Relaxed crystal structures

InGa3O6 (P-1), relaxed in r2SCAN+rVV10:
{"group": "P-1", "cell": {"a": 6.278, "b": 6.468, "c": 6.663, "alpha": 71.93, "beta": 61.93, "gamma": 75.74}, "sites": [["In", "2i", 0.076, 0.3123, 0.1963], ["Ga", "2i", 0.1082, 0.1732, 0.7089], ["Ga", "2i", 0.4055, 0.8108, 0.2941], ["Ga", "2i", 0.4224, 0.6877, 0.8168], ["O", "2i", 0.0631, 0.6674, 0.0602], ["O", "2i", 0.1292, 0.9663, 0.2644], ["O", "2i", 0.2385, 0.3265, 0.4047], ["O", "2i", 0.3023, 0.6751, 0.6034], ["O", "2i", 0.3689, 0.0097, 0.7682], ["O", "2i", 0.4549, 0.3522, 0.9334]]}

InGa2AlO6 (P-1), relaxed in r2SCAN+rVV10:
{"group": "P-1", "cell": {"a": 6.229, "b": 6.39, "c": 6.602, "alpha": 71.44, "beta": 61.89, "gamma": 75.44}, "sites": [["In", "2i", 0.0731, 0.3128, 0.2016], ["Ga", "2i", 0.1113, 0.1707, 0.7094], ["Ga", "2i", 0.4093, 0.8071, 0.2943], ["Al", "2i", 0.4221, 0.6853, 0.8211], ["O", "2i", 0.0697, 0.6701, 0.0566], ["O", "2i", 0.1281, 0.964, 0.2695], ["O", "2i", 0.2489, 0.3258, 0.4015], ["O", "2i", 0.3094, 0.6756, 0.6087], ["O", "2i", 0.3707, 0.0009, 0.774], ["O", "2i", 0.4572, 0.3572, 0.9345]]}

In2Ga4O9 (P-1), relaxed in r2SCAN+rVV10:
{"group": "P-1", "cell": {"a": 9.482, "b": 6.545, "c": 5.921, "alpha": 102.16, "beta": 90.03, "gamma": 76.02}, "sites": [["In", "2i", 0.1114, 0.3186, 0.3098], ["In", "2i", 0.4501, 0.3066, 0.316], ["Ga", "2i", 0.7823, 0.3079, 0.3084], ["Ga", "2i", 0.3006, 0.1819, 0.79], ["Ga", "2i", 0.6402, 0.1877, 0.7972], ["Ga", "2i", 0.9692, 0.171, 0.7907], ["O", "2i", 0.2801, 0.3268, 0.0894], ["O", "2i", 0.624, 0.323, 0.1029], ["O", "2i", 0.9344, 0.3185, 0.0945], ["O", "2i", 0.2707, 0.3588, 0.5785], ["O", "2i", 0.6215, 0.3377, 0.5596], ["O", "2i", 0.9361, 0.3308, 0.5592], ["O", "2i", 0.1721, 0.9798, 0.255], ["O", "2i", 0.5039, 0.9627, 0.2519], ["O", "2i", 0.8363, 0.985, 0.2523]]}
